Relaxed crystal structures

Zn3Ga2Se6 (R3), relaxed in HSE06:
{"group": "R3", "cell": {"a": 6.912, "c": 19.424}, "sites": [["Zn", "9b", 0.0065, 0.3152, 0], ["Ga", "3a", 0, 0, 0.1648], ["Ga", "3a", 0, 0, 0.5012], ["Se", "3a", 0, 0, 0.2907], ["Se", "3a", 0, 0, 0.6272], ["Se", "3a", 0, 0, 0.9478], ["Se", "9b", 0.0011, 0.3331, 0.4608]]}

Zn3Ga2Se6 (C2), relaxed in HSE06:
{"group": "C2", "cell": {"a": 12.669, "b": 5.589, "c": 7.919, "beta": 109.65}, "sites": [["Zn", "2b", 0, 0, 0.5], ["Zn", "4c", 0.6597, -0.0299, 0.3216], ["Ga", "4c", 0.3338, -0.0365, 0.1627], ["Se", "4c", 0.0044, 0.2125, 0.7698], ["Se", "4c", 0.34, 0.2373, 0.9263], ["Se", "4c", 0.6676, 0.2207, 0.5852]]}

Zn3Ga2Se6 (Cm), relaxed in HSE06:
{"group": "Cm", "cell": {"a": 6.912, "b": 11.989, "c": 6.842, "beta": 109.47}, "sites": [["Ga", "4b", 0, 0.3343, 0], ["Zn", "2a", 0.4721, 0, 0.5017], ["Zn", "4b", 0.5096, 0.3405, 0.5026], ["Se", "2a", 0.1088, 0, 0.3489], ["Se", "4b", 0.124, 0.3348, 0.3785], ["Se", "2a", 0.6322, 0, 0.884], ["Se", "4b", 0.6274, 0.3339, 0.8869]]}
